Relaxed structures: Pm-3m NbIr3(100) on Cmcm YGe3(010)

1 cell of NbIr3(100) on 1 of YGe3(010), with [001] along [001]; the film is strained by +2.8% and +0.0% in the plane and −0.8% along its normal. The learned potential PET-MAD placed the film on the substrate, for up to three pairs of terminations. DFT then relaxed up to 6 Å on each side of the interface, with the rest of the substrate held and the rest of the film rigid, and the same atoms of each slab alone.

The interface (12 Ge, 9 Ir, 3 Nb and 4 Y atoms), relaxed in r2SCAN+rVV10:
28
Lattice="3.8862 0 0 0 3.9983 0 0 0 43.2" pbc="T T F"
Y 2.913 0.003 6.802
Ge 0.97 2 7.319
Ge 2.916 1.999 9.034
Y 0.972 3.997 10.02
Ge 0.972 1.999 12.236
Ge 2.915 0 12.282
Ge 0.972 1.999 14.705
Ge 2.915 0 14.751
Y 2.915 1.999 16.993
Ge 0.972 0 17.956
Ge 2.915 0 19.553
Y 0.972 1.999 20.517
Ge 2.921 2.259 22.736
Ge 0.984 0.039 22.763
Ge 0.985 0.075 25.19
Ge 2.929 2.055 25.158
Ir 2.929 0.065 26.765
Ir 0.986 2.069 26.765
Ir 0.986 0.069 28.734
Nb 2.929 2.072 28.771
Ir 2.93 0.071 30.664
Ir 0.987 2.07 30.662
Nb 2.93 2.073 32.548
Ir 0.987 0.072 32.605
Ir 2.933 0.067 34.562
Ir 0.987 2.069 34.552
Ir 0.994 0.066 36.394
Nb 2.932 2.071 36.391

The slab of Cmcm YGe3(010) alone (12 Ge and 4 Y atoms), relaxed in r2SCAN+rVV10:
16
Lattice="3.8862 0 0 0 3.9983 0 0 0 32" pbc="T T F"
Y 2.913 0.003 6.747
Ge 0.97 2 7.264
Ge 2.916 1.999 8.98
Y 0.972 3.997 9.965
Ge 2.915 0 12.227
Ge 0.972 1.999 12.182
Ge 2.915 0 14.696
Ge 0.972 1.999 14.651
Y 2.915 1.999 16.938
Ge 0.972 0 17.902
Ge 2.915 0 19.499
Y 0.972 1.999 20.462
Ge 2.917 2.004 22.727
Ge 0.976 3.994 22.702
Ge 0.984 0.007 25.214
Ge 2.923 1.996 25.235

The strained slab of Pm-3m NbIr3(100) alone (9 Ir and 3 Nb atoms), relaxed in r2SCAN+rVV10:
12
Lattice="3.8862 0 0 0 3.9983 0 0 0 23.04" pbc="T T F"
Ir 0.963 0.009 6.813
Ir 2.906 2.008 6.823
Nb 0.963 2.009 8.517
Ir 2.905 0.009 8.614
Ir 0.962 0.008 10.567
Ir 2.905 2.008 10.569
Nb 0.962 2.01 12.405
Ir 2.905 0.008 12.462
Ir 0.965 0.004 14.419
Ir 2.905 2.006 14.409
Nb 0.964 2.008 16.248
Ir 2.912 0.002 16.25

The interface (12 Ge, 9 Ir, 3 Nb and 4 Y atoms), relaxed in r2SCAN+rVV10:
28
Lattice="3.8862 0 0 0 3.9983 0 0 0 43.2" pbc="T T F"
Ge 2.942 0.005 6.612
Ge 0.972 1.987 6.592
Y 2.914 1.996 9.059
Ge 0.971 3.995 9.933
Ge 2.915 0 11.544
Y 0.972 1.999 12.507
Ge 0.972 0 14.749
Ge 2.915 1.999 14.795
Ge 0.972 0 17.218
Ge 2.915 1.999 17.264
Y 2.915 0 19.506
Ge 0.972 1.999 20.469
Ge 2.914 2 22.051
Y 0.97 0.001 23.038
Ge 2.913 0.002 25.324
Ge 0.969 2.001 25.319
Ir 2.911 2.002 27.09
Nb 0.968 0.003 27.365
Ir 2.911 0.003 29.101
Ir 0.968 2.002 29.079
Ir 2.911 2.002 31.032
Nb 0.968 0.004 31.143
Ir 2.91 0.004 32.946
Ir 0.968 2.002 32.953
Ir 2.912 2.001 34.913
Nb 0.971 0.006 34.98
Ir 2.915 0.001 36.705
Ir 0.97 2.003 36.716

The slab of Cmcm YGe3(010) alone (12 Ge and 4 Y atoms), relaxed in r2SCAN+rVV10:
16
Lattice="3.8862 0 0 0 3.9983 0 0 0 33.6" pbc="T T F"
Ge 0.972 1.987 7.148
Ge 2.942 0.005 7.168
Y 2.914 1.996 9.615
Ge 0.971 3.995 10.489
Ge 2.915 0 12.099
Y 0.972 1.999 13.063
Ge 0.972 0 15.305
Ge 2.915 1.999 15.351
Ge 0.972 0 17.774
Ge 2.915 1.999 17.819
Y 2.915 0 20.062
Ge 0.972 1.999 21.025
Ge 2.914 1.994 22.553
Y 0.972 3.993 23.671
Ge 2.916 1.982 25.038
Ge 0.972 2.017 26.473

The strained slab of Pm-3m NbIr3(100) alone (9 Ir and 3 Nb atoms), relaxed in r2SCAN+rVV10:
12
Lattice="3.8862 0 0 0 3.9983 0 0 0 23.04" pbc="T T F"
Nb 0.961 0.009 6.795
Ir 2.905 2.006 6.847
Ir 0.961 2.007 8.634
Ir 2.905 0.008 8.652
Nb 0.961 0.008 10.623
Ir 2.905 2.007 10.614
Ir 2.904 0.008 12.482
Ir 0.961 2.006 12.489
Ir 2.905 2.006 14.45
Nb 0.964 0.011 14.517
Ir 2.908 0.005 16.241
Ir 0.964 2.008 16.253

The interface (12 Ge, 9 Ir, 3 Nb and 4 Y atoms), relaxed in r2SCAN+rVV10:
28
Lattice="3.8862 0 0 0 3.9983 0 0 0 43.2" pbc="T T F"
Ge 2.942 0.005 6.637
Ge 0.972 1.987 6.617
Y 2.914 1.996 9.084
Ge 0.971 3.995 9.958
Ge 2.915 0 11.568
Y 0.972 1.999 12.532
Ge 0.972 0 14.774
Ge 2.915 1.999 14.82
Ge 0.972 0 17.243
Ge 2.915 1.999 17.288
Y 2.915 0 19.53
Ge 0.972 1.999 20.494
Ge 2.914 2 22.076
Y 0.971 0.001 23.043
Ge 2.912 0.002 25.403
Ge 0.969 2.001 25.365
Ir 0.969 0.003 27.079
Ir 2.912 2.002 27.07
Ir 2.912 0.003 28.998
Nb 0.969 2.002 29.013
Ir 0.969 0.002 30.938
Ir 2.912 2.002 30.933
Nb 0.969 2.003 32.807
Ir 2.912 0.002 32.864
Ir 2.912 2 34.811
Ir 0.972 3.996 34.821
Nb 0.97 2.002 36.65
Ir 2.919 3.995 36.653
